Relaxed structures from a DFT study of Si on S's site in free-standing monolayer 2H-MoS2

They can include metastable forms and reference structures, such as a clean host or a free molecule. Learned potentials proposed many of the starting structures, and made any amorphous part.

A slab (Mo36S71Si, charge +1, net moment 1 μB), relaxed in HSE06:
108
Lattice="18.902 0 0 -9.451 16.3696 0 0 0 19" pbc="T T F"
S 0 1.823 7.629
S 3.175 1.816 7.64
S 15.728 1.816 7.641
S 6.311 1.819 7.701
S 9.451 1.82 7.714
S 12.591 1.819 7.702
S -1.585 4.572 7.664
S 1.585 4.572 7.664
S 4.73 4.56 7.71
S 7.879 4.554 7.721
S 11.023 4.554 7.721
S 14.172 4.56 7.711
S -3.16 7.273 7.728
S 0 7.274 7.726
S 3.16 7.272 7.728
S 6.305 7.283 7.732
S 9.451 7.284 7.735
S 12.597 7.283 7.732
S -4.733 10.003 7.738
S -1.579 9.998 7.731
S 1.579 9.997 7.731
S 4.733 10.003 7.738
S 7.88 10.008 7.741
S 11.022 10.008 7.741
S -6.315 12.732 7.731
S -3.155 12.724 7.725
S 0 12.723 7.724
S 3.155 12.724 7.725
S 6.314 12.732 7.731
S 9.451 12.733 7.736
S -4.726 15.45 7.703
S -7.911 15.456 7.686
S -1.574 15.453 7.712
S 1.574 15.454 7.712
S 4.727 15.45 7.704
S 7.911 15.456 7.686
Mo 1.578 2.713 9.148
Mo 17.324 2.714 9.149
Mo 3.127 0.017 9.222
Mo 15.776 0.017 9.223
Mo 0.001 0.06 9.209
Mo 4.719 2.725 9.236
Mo 14.183 2.725 9.236
Mo 0 5.426 9.238
Mo 6.296 0.002 9.251
Mo 9.451 -0.001 9.26
Mo 12.606 0.002 9.251
Mo 7.874 2.729 9.261
Mo 11.028 2.729 9.261
Mo 3.147 5.441 9.257
Mo 15.755 5.442 9.257
Mo 6.302 5.457 9.271
Mo 9.451 5.458 9.275
Mo 12.6 5.457 9.271
Mo -1.578 8.173 9.275
Mo 1.578 8.173 9.275
Mo 4.728 8.181 9.284
Mo 7.877 8.188 9.287
Mo 11.025 8.188 9.287
Mo 14.174 8.181 9.284
Mo -3.153 10.91 9.28
Mo 0 10.905 9.277
Mo 3.153 10.91 9.28
Mo 6.306 10.919 9.287
Mo 9.451 10.92 9.291
Mo 12.596 10.919 9.287
Mo -4.733 13.644 9.267
Mo -1.578 13.639 9.267
Mo 1.578 13.639 9.267
Mo 4.733 13.644 9.267
Mo -7.887 13.661 9.277
Mo 7.887 13.661 9.277
S 3.101 1.82 10.76
S 6.286 1.818 10.798
S 9.451 1.817 10.809
S 12.616 1.819 10.798
S 15.801 1.821 10.761
S -1.541 4.472 10.81
S 1.54 4.472 10.811
S 4.724 4.529 10.801
S 7.875 4.541 10.818
S 11.027 4.541 10.818
S 14.178 4.53 10.801
S 0 7.243 10.807
S -3.148 7.255 10.819
S 3.148 7.255 10.819
S 6.301 7.269 10.83
S 9.451 7.272 10.832
S 12.601 7.269 10.83
S -4.727 10.004 10.831
S -1.575 9.995 10.825
S 1.575 9.995 10.825
S 4.727 10.004 10.831
S 7.876 10.008 10.838
S 11.026 10.008 10.838
S -3.155 12.738 10.819
S 0 12.733 10.817
S 3.155 12.738 10.819
S 9.451 12.75 10.833
S -6.306 12.751 10.824
S 6.306 12.751 10.825
S -7.902 15.538 10.779
S -4.749 15.479 10.789
S -1.582 15.465 10.806
S 1.582 15.465 10.806
S 4.749 15.479 10.79
S 7.904 15.538 10.779
Si 0.009 2.604 11.371

A slab (Mo36S71Si, charge +1, net moment 1 μB), relaxed in HSE06:
108
Lattice="18.902 0 0 -9.451 16.3696 0 0 0 19" pbc="T T F"
S 0.001 1.819 7.892
S 3.175 1.814 7.872
S 6.311 1.819 7.904
S 9.453 1.82 7.909
S 12.596 1.821 7.907
S 15.735 1.82 7.879
S 7.881 4.549 7.907
S 11.026 4.549 7.91
S -1.582 4.56 7.889
S 1.584 4.571 7.871
S 4.734 4.552 7.903
S 14.172 4.551 7.911
S -3.155 7.278 7.913
S -0.002 7.279 7.912
S 3.155 7.284 7.904
S 6.305 7.278 7.907
S 9.453 7.276 7.911
S 12.6 7.277 7.913
S -4.728 10.002 7.915
S -1.578 10.004 7.912
S 1.575 10.005 7.909
S 4.727 10.005 7.909
S 7.878 10.002 7.91
S 11.027 10.001 7.913
S -6.301 12.726 7.912
S -3.152 12.729 7.912
S -0.002 12.731 7.911
S 3.149 12.73 7.906
S 6.3 12.726 7.906
S 9.452 12.726 7.911
S -7.868 15.447 7.889
S 7.868 15.444 7.879
S -4.723 15.456 7.913
S -1.575 15.459 7.909
S 1.574 15.46 7.906
S 4.723 15.459 7.905
Mo 3.138 0 9.446
Mo 15.763 0.006 9.442
Mo 1.606 2.748 9.404
Mo 4.731 2.728 9.447
Mo 17.316 2.717 9.422
Mo -0.005 5.446 9.445
Mo 3.153 5.461 9.447
Mo 9.434 16.365 9.422
Mo 6.303 0.003 9.456
Mo 9.452 0 9.457
Mo 12.599 0.002 9.454
Mo 7.878 2.73 9.457
Mo 11.026 2.73 9.458
Mo 14.175 2.727 9.453
Mo -3.151 5.456 9.457
Mo 6.306 5.459 9.454
Mo 9.452 5.457 9.459
Mo 12.599 5.457 9.46
Mo -1.579 8.185 9.46
Mo 1.579 8.185 9.456
Mo 4.728 8.186 9.457
Mo 7.877 8.185 9.459
Mo 11.026 8.184 9.462
Mo 14.175 8.183 9.464
Mo -3.151 10.912 9.462
Mo -0.001 10.911 9.459
Mo 3.151 10.913 9.457
Mo 6.302 10.912 9.458
Mo 9.451 10.91 9.46
Mo 12.599 10.912 9.464
Mo -4.727 13.638 9.46
Mo -1.577 13.641 9.459
Mo 1.576 13.642 9.456
Mo 4.726 13.639 9.453
Mo 7.874 13.64 9.453
Mo 11.025 13.641 9.457
S 3.143 1.821 10.988
S 6.302 1.821 11.003
S 9.452 1.819 11.006
S 12.601 1.817 11.004
S 15.756 1.809 10.998
S -1.566 4.535 10.998
S 1.573 4.54 10.988
S 4.729 4.549 10.995
S 7.877 4.548 11.006
S 11.025 4.547 11.009
S 14.173 4.546 11.005
S -3.15 7.273 11.01
S 0.001 7.268 10.998
S 3.153 7.276 11.003
S 6.302 7.275 11.006
S 9.45 7.275 11.009
S 12.599 7.274 11.011
S -4.727 10.003 11.012
S -1.574 10.003 11.01
S 1.576 10.003 11.006
S 4.726 10.004 11.006
S 7.875 10.002 11.008
S 11.024 10.002 11.011
S -6.302 12.732 11.01
S -3.15 12.733 11.01
S 0.001 12.732 11.005
S 3.151 12.733 11.004
S 6.299 12.732 11.004
S 9.448 12.729 11.005
S -7.882 15.473 10.998
S -4.732 15.465 10.998
S -1.575 15.461 11.006
S 1.577 15.46 11.004
S 4.732 15.464 10.994
S 7.869 15.467 10.999
Si -0.001 1.815 11.129

A slab (Mo36S71Si), relaxed in HSE06:
108
Lattice="18.902 0 0 -9.451 16.3696 0 0 0 19" pbc="T T F"
S 3.203 1.805 7.936
S 6.322 1.813 7.949
S 12.581 1.813 7.949
S 15.699 1.806 7.936
S 7.88 4.547 7.949
S 11.023 4.547 7.949
S -1.59 4.599 7.936
S 1.589 4.599 7.936
S -3.155 7.296 7.949
S 3.156 7.296 7.949
S 6.303 7.278 7.949
S 9.452 7.275 7.949
S 12.6 7.278 7.949
S 7.875 10 7.949
S 11.029 10 7.949
S -6.285 12.717 7.95
S 6.286 12.717 7.949
S -7.838 15.422 7.937
S 7.839 15.422 7.937
S 9.452 1.815 7.952
S 4.735 4.551 7.957
S 14.168 4.552 7.957
S 0 7.282 7.962
S -4.721 10.005 7.952
S -1.573 10.008 7.954
S 1.574 10.008 7.953
S 4.723 10.005 7.951
S -3.145 12.731 7.954
S 0.001 12.732 7.956
S 3.146 12.731 7.953
S 9.452 12.722 7.957
S -4.719 15.457 7.962
S -1.571 15.456 7.954
S 1.572 15.456 7.954
S 4.72 15.457 7.962
S 0 1.819 8.102
Mo 6.313 -0.001 9.504
Mo 12.59 -0.001 9.504
Mo 4.758 2.72 9.499
Mo 7.884 2.728 9.5
Mo 11.019 2.728 9.5
Mo 14.145 2.72 9.498
Mo 1.709 2.805 9.491
Mo 17.194 2.805 9.49
Mo -3.159 5.489 9.498
Mo 0 5.463 9.508
Mo 3.16 5.488 9.498
Mo 6.31 5.461 9.498
Mo 9.452 5.457 9.497
Mo 12.593 5.462 9.498
Mo -4.728 8.191 9.5
Mo -1.579 8.195 9.504
Mo 1.58 8.195 9.504
Mo 4.73 8.191 9.5
Mo 7.877 8.184 9.497
Mo 11.026 8.184 9.497
Mo -6.296 10.906 9.501
Mo -3.147 10.914 9.503
Mo 0.001 10.915 9.504
Mo 3.148 10.914 9.503
Mo 6.297 10.906 9.5
Mo 9.452 10.903 9.498
Mo -7.852 13.618 9.499
Mo -4.718 13.632 9.504
Mo -1.573 13.64 9.504
Mo 1.574 13.64 9.504
Mo 4.72 13.632 9.504
Mo 7.854 13.618 9.499
Mo 9.452 16.217 9.492
Mo -6.294 16.366 9.508
Mo 0.001 16.366 9.503
Mo 6.295 16.367 9.508
Si 0 1.82 10.769
S 7.881 4.55 11.047
S 11.022 4.55 11.047
S 4.739 4.555 11.041
S 14.164 4.555 11.041
S 0.001 7.285 11.049
S 6.306 7.277 11.046
S 9.452 7.275 11.044
S 12.597 7.278 11.047
S 4.725 10.004 11.05
S 7.876 9.998 11.047
S 11.027 9.998 11.047
S 9.452 12.716 11.042
S -4.716 15.455 11.049
S 4.717 15.455 11.049
S 3.198 1.82 11.064
S 6.322 1.816 11.054
S 9.452 1.818 11.05
S 12.581 1.816 11.054
S 15.705 1.821 11.064
S -1.6 4.587 11.063
S 1.601 4.587 11.063
S -3.158 7.294 11.054
S 3.159 7.294 11.054
S -4.724 10.004 11.05
S -1.574 10.009 11.053
S 1.575 10.009 11.053
S -6.287 12.715 11.055
S -3.145 12.729 11.054
S 0.001 12.732 11.052
S 3.146 12.73 11.053
S 6.289 12.715 11.054
S -7.853 15.42 11.064
S 7.854 15.419 11.064
S -1.57 15.457 11.054
S 1.572 15.457 11.053

A slab (Mo36S71Si, net moment 2 μB), relaxed in HSE06:
108
Lattice="18.902 0 0 -9.451 16.3696 0 0 0 19" pbc="T T F"
S 0.004 1.817 7.939
S 3.166 1.809 7.923
S 6.307 1.817 7.945
S 12.598 1.819 7.946
S 15.735 1.813 7.909
S 4.735 4.548 7.932
S 7.884 4.544 7.944
S -1.579 4.563 7.91
S 1.58 4.591 7.897
S -3.152 7.278 7.947
S -0.003 7.289 7.935
S 3.155 7.291 7.927
S 6.307 7.276 7.935
S 9.459 7.272 7.946
S -1.581 10.009 7.948
S 1.57 10.013 7.936
S 4.723 10.006 7.933
S 7.879 9.999 7.936
S 11.032 9.999 7.946
S -6.297 12.728 7.948
S -0.007 12.736 7.949
S 3.14 12.732 7.937
S 6.29 12.721 7.928
S 9.455 12.725 7.935
S 7.841 15.434 7.898
S -7.862 15.452 7.926
S 1.568 15.462 7.948
S 4.712 15.456 7.935
S 9.453 1.818 7.952
S 11.032 4.545 7.951
S 14.18 4.545 7.95
S 12.606 7.272 7.952
S -4.724 10.002 7.954
S -3.153 12.734 7.954
S -4.727 15.461 7.953
S -1.578 15.461 7.953
Mo 17.312 2.734 9.435
Mo 1.593 2.782 9.45
Mo 3.143 0.005 9.488
Mo 6.298 0.003 9.498
Mo 9.449 0 9.5
Mo 12.598 -0.001 9.492
Mo 4.728 2.731 9.481
Mo 7.877 2.729 9.496
Mo 11.029 2.727 9.5
Mo 14.182 2.719 9.489
Mo -3.14 5.456 9.489
Mo 0.018 5.458 9.468
Mo 3.155 5.47 9.468
Mo 6.305 5.459 9.483
Mo 9.455 5.455 9.495
Mo 12.606 5.454 9.5
Mo -4.723 8.183 9.501
Mo -1.576 8.188 9.492
Mo 1.578 8.193 9.479
Mo 4.728 8.189 9.479
Mo 7.879 8.184 9.486
Mo 11.03 8.183 9.497
Mo -6.301 10.912 9.499
Mo -3.152 10.915 9.501
Mo -0.002 10.915 9.493
Mo 3.148 10.915 9.484
Mo 6.299 10.909 9.48
Mo 9.451 10.909 9.486
Mo -4.729 13.642 9.5
Mo -1.579 13.643 9.501
Mo 1.572 13.642 9.493
Mo 4.719 13.635 9.48
Mo 7.866 13.632 9.471
Mo 11.025 13.639 9.484
Mo 9.411 16.329 9.451
Mo 6.308 16.354 9.469
S 3.135 1.835 11.028
S 6.295 1.825 11.041
S 9.451 1.82 11.046
S 12.609 1.815 11.043
S 15.785 1.804 11.016
S -1.545 4.524 11.015
S 11.029 4.546 11.046
S 14.188 4.54 11.038
S 1.581 4.569 11.027
S 4.724 4.554 11.023
S 7.874 4.55 11.039
S -3.142 7.27 11.043
S 0.007 7.273 11.025
S 3.153 7.281 11.024
S 6.3 7.277 11.03
S 9.45 7.276 11.04
S 12.604 7.273 11.047
S -4.726 10.003 11.048
S -1.573 10.003 11.044
S 1.577 10.004 11.035
S 4.725 10.004 11.029
S 7.873 10.003 11.032
S 11.022 10.004 11.041
S -6.308 12.735 11.043
S -3.154 12.734 11.049
S 0 12.732 11.044
S 3.151 12.73 11.035
S 6.297 12.727 11.025
S 9.444 12.73 11.026
S 7.859 15.446 11.029
S -7.898 15.469 11.028
S -4.736 15.467 11.041
S -1.579 15.463 11.048
S 1.576 15.459 11.043
S 4.73 15.456 11.025
Si 0.098 1.768 11.103

A slab (Mo36S71Si), relaxed in HSE06:
108
Lattice="18.902 0 0 -9.451 16.3696 0 0 0 19" pbc="T T F"
S 0.004 1.817 7.945
S 3.166 1.809 7.928
S 6.304 1.818 7.945
S 9.451 1.818 7.946
S 12.597 1.818 7.94
S 15.736 1.811 7.908
S 4.732 4.548 7.938
S 7.881 4.545 7.943
S 11.03 4.545 7.944
S 14.18 4.545 7.943
S -1.577 4.564 7.909
S 1.581 4.59 7.906
S -3.151 7.279 7.94
S -0.001 7.288 7.937
S 3.156 7.289 7.933
S 6.305 7.276 7.939
S 9.456 7.273 7.943
S 12.605 7.274 7.944
S -4.725 10.004 7.947
S -1.579 10.008 7.943
S 1.572 10.011 7.937
S 4.724 10.004 7.937
S 7.877 10 7.938
S 11.03 10.001 7.943
S -6.298 12.73 7.945
S -3.153 12.734 7.948
S -0.006 12.735 7.944
S 3.142 12.731 7.937
S 6.291 12.72 7.932
S 9.454 12.726 7.938
S 7.842 15.434 7.905
S -7.861 15.453 7.928
S -1.579 15.461 7.948
S 1.569 15.461 7.943
S 4.714 15.454 7.936
S -4.727 15.461 7.951
Mo 17.304 2.74 9.438
Mo 3.145 0.003 9.491
Mo 6.3 0.002 9.496
Mo 9.449 0 9.494
Mo 12.598 0 9.488
Mo 4.729 2.73 9.486
Mo 7.877 2.728 9.494
Mo 11.029 2.727 9.493
Mo 14.18 2.72 9.483
Mo 1.595 2.776 9.457
Mo -3.142 5.458 9.484
Mo 0.019 5.459 9.473
Mo 3.155 5.469 9.476
Mo 6.305 5.459 9.487
Mo 9.455 5.455 9.491
Mo 12.605 5.454 9.491
Mo -4.723 8.184 9.493
Mo -1.577 8.188 9.488
Mo 1.578 8.193 9.483
Mo 4.728 8.188 9.485
Mo 7.878 8.183 9.488
Mo 11.029 8.183 9.491
Mo -6.301 10.912 9.494
Mo -3.151 10.915 9.494
Mo -0.002 10.915 9.49
Mo 3.148 10.914 9.486
Mo 6.299 10.909 9.485
Mo 9.451 10.909 9.487
Mo -7.876 13.638 9.486
Mo -4.728 13.641 9.496
Mo -1.578 13.643 9.495
Mo 1.572 13.641 9.49
Mo 4.719 13.635 9.483
Mo 7.866 13.631 9.476
Mo 9.418 16.33 9.457
Mo 6.308 16.352 9.472
S 3.139 1.83 11.034
S 6.298 1.823 11.042
S 9.452 1.819 11.041
S 12.607 1.816 11.037
S 15.779 1.807 11.016
S -1.552 4.528 11.015
S 7.877 4.549 11.038
S 11.031 4.546 11.039
S 14.186 4.542 11.031
S 1.579 4.568 11.034
S 4.726 4.553 11.029
S -3.145 7.272 11.038
S 0.004 7.275 11.027
S 3.152 7.282 11.031
S 6.302 7.277 11.035
S 9.453 7.275 11.038
S 12.604 7.272 11.039
S -4.725 10.002 11.041
S -1.574 10.004 11.039
S 1.575 10.006 11.036
S 4.725 10.004 11.034
S 7.875 10.002 11.034
S 11.024 10.002 11.038
S -6.305 12.733 11.041
S -3.152 12.733 11.044
S 0 12.732 11.04
S 3.149 12.731 11.036
S 6.296 12.727 11.03
S 9.446 12.729 11.029
S 7.86 15.446 11.034
S -7.892 15.466 11.034
S -4.732 15.464 11.04
S -1.577 15.461 11.044
S 1.575 15.459 11.039
S 4.728 15.457 11.026
Si 0.099 1.764 11.095

A slab (Mo36S71Si, charge -1, net moment 1 μB), relaxed in r2SCAN+rVV10:
108
Lattice="19.0338 0 0 -9.5169 16.4837 0 0 0 19" pbc="T T F"
S 3.199 1.811 7.934
S 12.682 1.827 7.947
S 15.838 1.812 7.93
S -1.581 4.61 7.93
S 1.582 4.609 7.933
S 14.276 4.579 7.947
S -3.172 7.335 7.948
S 0.001 7.339 7.949
S 6.338 12.816 7.948
S 9.518 12.822 7.95
S -7.9 15.556 7.935
S 4.748 15.561 7.948
S 7.903 15.556 7.932
S 0.001 1.831 7.969
S 6.353 1.826 7.952
S 9.516 1.828 7.954
S 4.758 4.577 7.951
S 7.93 4.576 7.954
S 11.102 4.577 7.952
S 3.173 7.334 7.95
S 6.344 7.326 7.953
S 9.517 7.326 7.953
S 12.69 7.327 7.951
S -4.756 10.075 7.954
S -1.585 10.078 7.952
S 1.586 10.078 7.952
S 4.757 10.074 7.953
S 7.93 10.073 7.953
S 11.105 10.074 7.953
S -6.336 12.816 7.952
S -3.168 12.819 7.954
S -0.001 12.82 7.954
S 3.168 12.818 7.951
S -4.747 15.561 7.952
S -1.583 15.564 7.954
S 1.582 15.564 7.952
Mo 4.765 2.74 9.502
Mo 7.933 2.744 9.51
Mo 11.102 2.744 9.507
Mo 14.27 2.741 9.496
Mo 1.624 2.768 9.477
Mo 17.411 2.769 9.475
Mo -3.17 5.503 9.496
Mo 0 5.508 9.501
Mo 3.169 5.502 9.5
Mo 6.344 5.494 9.507
Mo 9.517 5.493 9.508
Mo 12.69 5.494 9.504
Mo -4.757 8.244 9.507
Mo -1.586 8.249 9.506
Mo 1.586 8.249 9.507
Mo 4.757 8.244 9.509
Mo 7.93 8.242 9.508
Mo 11.104 8.242 9.507
Mo -6.342 10.989 9.509
Mo -3.17 10.99 9.51
Mo 0 10.991 9.509
Mo 3.171 10.99 9.509
Mo 6.342 10.989 9.508
Mo 9.517 10.99 9.506
Mo -7.922 13.735 9.5
Mo -4.752 13.732 9.51
Mo -1.584 13.735 9.511
Mo 1.585 13.734 9.509
Mo 4.753 13.732 9.506
Mo 7.923 13.735 9.498
Mo 9.517 16.441 9.478
Mo -6.332 16.477 9.506
Mo -3.165 16.479 9.51
Mo 0.001 16.48 9.51
Mo 3.167 16.479 9.505
Mo 6.334 16.477 9.5
Si 0 1.832 11.07
S 3.166 1.829 11.059
S 6.344 1.829 11.065
S 9.519 1.829 11.065
S 12.692 1.829 11.06
S 15.867 1.829 11.053
S -1.581 4.575 11.055
S 1.58 4.575 11.056
S 4.753 4.576 11.055
S 7.93 4.578 11.063
S 11.106 4.577 11.061
S 14.281 4.575 11.051
S -3.17 7.326 11.061
S 0 7.332 11.061
S 3.17 7.326 11.062
S 6.343 7.325 11.063
S 9.517 7.326 11.063
S 12.691 7.324 11.061
S -4.757 10.073 11.065
S -1.585 10.075 11.065
S 1.586 10.076 11.065
S 4.758 10.074 11.064
S 7.931 10.075 11.062
S 11.103 10.075 11.063
S -6.343 12.822 11.064
S -3.169 12.819 11.067
S 0.001 12.82 11.066
S 3.171 12.82 11.065
S 6.343 12.823 11.061
S 9.516 12.827 11.055
S -7.932 15.575 11.057
S -4.753 15.564 11.065
S -1.583 15.565 11.067
S 1.586 15.565 11.065
S 4.754 15.565 11.059
S 7.931 15.574 11.055

A slab (Mo36S71Si, charge -2), relaxed in r2SCAN+rVV10:
108
Lattice="19.0338 0 0 -9.5169 16.4837 0 0 0 19" pbc="T T F"
S 0.001 1.831 7.827
S 3.189 1.813 7.835
S 15.847 1.813 7.834
S -1.577 4.601 7.834
S 1.578 4.6 7.835
S -7.907 15.564 7.835
S 7.906 15.563 7.834
S 6.352 1.823 7.861
S 9.518 1.826 7.869
S 12.684 1.823 7.86
S 4.756 4.577 7.857
S 7.931 4.575 7.868
S 11.103 4.575 7.868
S 14.278 4.577 7.856
S -3.168 7.335 7.859
S 0.001 7.34 7.856
S 3.17 7.335 7.861
S 6.342 7.327 7.868
S 9.517 7.326 7.87
S 12.692 7.327 7.867
S -4.754 10.076 7.868
S -1.583 10.08 7.868
S 1.584 10.08 7.868
S 4.754 10.075 7.869
S 7.928 10.075 7.868
S 11.106 10.075 7.868
S -6.334 12.818 7.86
S -3.164 12.819 7.868
S 0 12.82 7.871
S 3.165 12.819 7.868
S 6.335 12.818 7.86
S 9.518 12.824 7.856
S -4.745 15.56 7.856
S -1.581 15.562 7.868
S 1.581 15.562 7.868
S 4.746 15.56 7.856
Mo -0.001 0.004 9.367
Mo -1.58 2.745 9.367
Mo 1.583 2.743 9.368
Mo 4.759 2.739 9.402
Mo 7.931 2.741 9.422
Mo 11.105 2.742 9.421
Mo 14.277 2.739 9.401
Mo -3.165 5.498 9.401
Mo 0 5.504 9.402
Mo 3.165 5.497 9.402
Mo 6.34 5.491 9.417
Mo 9.517 5.492 9.423
Mo 12.694 5.492 9.417
Mo -4.753 8.243 9.421
Mo -1.583 8.248 9.418
Mo 1.584 8.248 9.418
Mo 4.754 8.243 9.422
Mo 7.929 8.243 9.423
Mo 11.105 8.243 9.423
Mo -6.34 10.992 9.421
Mo -3.168 10.991 9.425
Mo 0 10.992 9.427
Mo 3.169 10.991 9.426
Mo 6.341 10.992 9.422
Mo 9.517 10.995 9.417
Mo -7.923 13.741 9.401
Mo -4.75 13.735 9.418
Mo -1.583 13.734 9.427
Mo 1.584 13.734 9.427
Mo 4.751 13.735 9.418
Mo 7.924 13.74 9.402
Mo -6.336 16.479 9.402
Mo -3.167 16.477 9.418
Mo 0 16.479 9.426
Mo 3.168 16.477 9.418
Mo 6.337 16.479 9.402
S 15.899 1.832 10.949
S -1.568 4.547 10.95
S -7.949 15.6 10.949
S 3.137 1.83 10.951
S 6.334 1.827 10.971
S 9.518 1.829 10.979
S 12.702 1.828 10.97
S 1.568 4.547 10.95
S 4.741 4.568 10.959
S 7.926 4.576 10.975
S 11.109 4.576 10.975
S 14.293 4.569 10.958
S -3.163 7.317 10.97
S 0 7.321 10.969
S 3.163 7.317 10.971
S 6.34 7.322 10.975
S 9.518 7.326 10.977
S 12.695 7.322 10.974
S -4.756 10.074 10.978
S -1.584 10.072 10.98
S 1.585 10.072 10.981
S 4.757 10.074 10.979
S 7.932 10.08 10.975
S 11.103 10.08 10.975
S -6.347 12.832 10.97
S -3.172 12.821 10.98
S 0.001 12.82 10.985
S 3.173 12.822 10.98
S 6.347 12.832 10.97
S 9.518 12.841 10.958
S -4.763 15.57 10.969
S -1.587 15.567 10.981
S 1.588 15.567 10.98
S 4.763 15.57 10.968
S 7.948 15.598 10.95
Si 0 1.83 11.173

A slab (Mo36S71Si, charge -2, net moment 2 μB), relaxed in r2SCAN+rVV10:
108
Lattice="19.0338 0 0 -9.5169 16.4837 0 0 0 19" pbc="T T F"
S 3.198 1.812 7.931
S 15.837 1.812 7.931
S -1.581 4.61 7.932
S 1.581 4.61 7.932
S -7.901 15.556 7.933
S 7.902 15.556 7.933
S 0.001 1.831 7.968
S 6.352 1.827 7.954
S 9.517 1.828 7.96
S 12.683 1.827 7.954
S 4.758 4.577 7.952
S 7.932 4.577 7.958
S 11.102 4.577 7.958
S 14.277 4.577 7.953
S -3.173 7.335 7.953
S 0 7.338 7.954
S 3.174 7.335 7.953
S 6.343 7.327 7.958
S 9.517 7.325 7.959
S 12.692 7.327 7.958
S -4.756 10.073 7.96
S -1.584 10.078 7.96
S 1.585 10.078 7.96
S 4.756 10.073 7.96
S 7.93 10.074 7.958
S 11.104 10.074 7.958
S -6.336 12.816 7.954
S -3.168 12.819 7.96
S 0 12.819 7.962
S 3.169 12.819 7.96
S 6.336 12.816 7.954
S 9.517 12.82 7.951
S -4.747 15.56 7.953
S -1.581 15.565 7.96
S 1.582 15.565 7.96
S 4.748 15.56 7.953
Mo 9.517 -0.001 9.514
Mo 4.762 2.739 9.499
Mo 7.932 2.745 9.511
Mo 11.103 2.745 9.512
Mo 14.273 2.739 9.499
Mo 1.624 2.767 9.474
Mo 17.411 2.767 9.474
Mo -3.167 5.502 9.499
Mo 0 5.505 9.501
Mo 3.168 5.502 9.498
Mo 6.344 5.493 9.508
Mo 9.517 5.493 9.511
Mo 12.691 5.493 9.508
Mo -4.756 8.242 9.511
Mo -1.587 8.247 9.51
Mo 1.588 8.247 9.51
Mo 4.757 8.242 9.511
Mo 7.93 8.242 9.511
Mo 11.104 8.242 9.511
Mo -6.342 10.99 9.512
Mo -3.17 10.99 9.514
Mo 0 10.99 9.515
Mo 3.171 10.99 9.514
Mo 6.342 10.99 9.511
Mo 9.517 10.992 9.508
Mo -7.924 13.735 9.499
Mo -4.753 13.733 9.51
Mo -1.584 13.736 9.515
Mo 1.585 13.736 9.515
Mo 4.754 13.733 9.51
Mo 7.924 13.735 9.499
Mo 9.517 16.443 9.474
Mo -6.333 16.48 9.501
Mo -3.168 16.479 9.51
Mo 3.169 16.479 9.51
Mo 6.334 16.48 9.501
Si 0.001 1.831 11.062
S 3.165 1.829 11.054
S 6.341 1.83 11.061
S 9.517 1.83 11.066
S 12.694 1.83 11.062
S 15.87 1.829 11.054
S -1.578 4.572 11.053
S 1.579 4.572 11.053
S 4.751 4.574 11.052
S 7.929 4.578 11.063
S 11.105 4.578 11.063
S 14.283 4.574 11.052
S -3.17 7.324 11.063
S 0 7.328 11.06
S 3.171 7.324 11.062
S 6.342 7.324 11.062
S 9.517 7.325 11.063
S 12.692 7.324 11.063
S -4.758 10.072 11.066
S -1.585 10.074 11.068
S 1.586 10.074 11.068
S 4.759 10.072 11.066
S 7.933 10.076 11.062
S 11.102 10.076 11.062
S -6.344 12.824 11.062
S -3.172 12.821 11.068
S 0.001 12.819 11.069
S 3.173 12.821 11.068
S 6.345 12.824 11.062
S 9.517 12.828 11.053
S -7.932 15.577 11.052
S -4.756 15.565 11.061
S -1.584 15.568 11.068
S 1.585 15.568 11.068
S 4.757 15.565 11.061
S 7.933 15.577 11.052
